Relaxed surfaces of CuIn2AsTe2 (I-4m2)

Miller indices refer to the conventional cell with roughly a = 4.4 Å, c = 18.6 Å. A slab's termination, or an adsorbate's site, needn't be the most stable one. Unless it was free, the lattice is the bulk crystal's, which may come from another functional.

A (116) slab (8 As, 8 Cu, 16 In and 16 Te atoms), relaxed in r2SCAN+rVV10 with the first 16 atoms held:
48
Lattice="6.1028 0 0 0 12.948 0 0 0 29.6696" pbc="T T F"
In 3.051 6.511 11.632
Te 4.577 0.115 11.71
Te 1.526 2.05 13.644
In 0 8.602 13.722
Cu 0 0.004 13.756
In 0 4.354 13.79
As 1.526 6.478 13.756
Te 1.526 10.906 13.868
Te 4.577 12.841 15.802
In 3.051 2.197 15.948
As 4.577 4.32 15.914
In 3.051 6.444 15.88
Cu 3.051 10.795 15.914
Te 4.577 8.748 16.026
In 0 4.287 18.038
Te 1.526 10.683 17.96
Te 4.788 4.478 6.913
Te 4.635 8.581 6.927
As 4.841 0.022 6.973
In 3.609 2.184 7.742
In 3.421 10.955 7.716
Cu 3.536 6.465 7.754
Cu 5.939 4.305 9.192
Te 1.546 6.268 9.257
In 6.095 8.572 9.326
In 6.091 12.907 9.312
As 1.498 10.749 9.438
Te 1.49 2.321 9.539
Te 4.605 4.196 11.415
As 4.624 8.613 11.533
Cu 3.046 2.17 11.575
In 3.066 10.723 11.559
In 0.014 0.075 18.111
As 1.572 2.185 18.136
Cu 6.097 8.628 18.094
Te 1.554 6.602 18.255
Te 4.542 8.478 20.13
As 4.549 0.049 20.231
In 3.044 2.227 20.344
Te 4.597 4.531 20.413
In 3.04 10.84 20.358
Cu 2.887 6.494 20.478
Cu 0.484 4.333 21.916
In 0.557 8.614 21.928
In 0.37 12.792 21.954
Te 1.583 2.218 22.743
As 1.789 10.776 22.696
Te 1.736 6.321 22.757
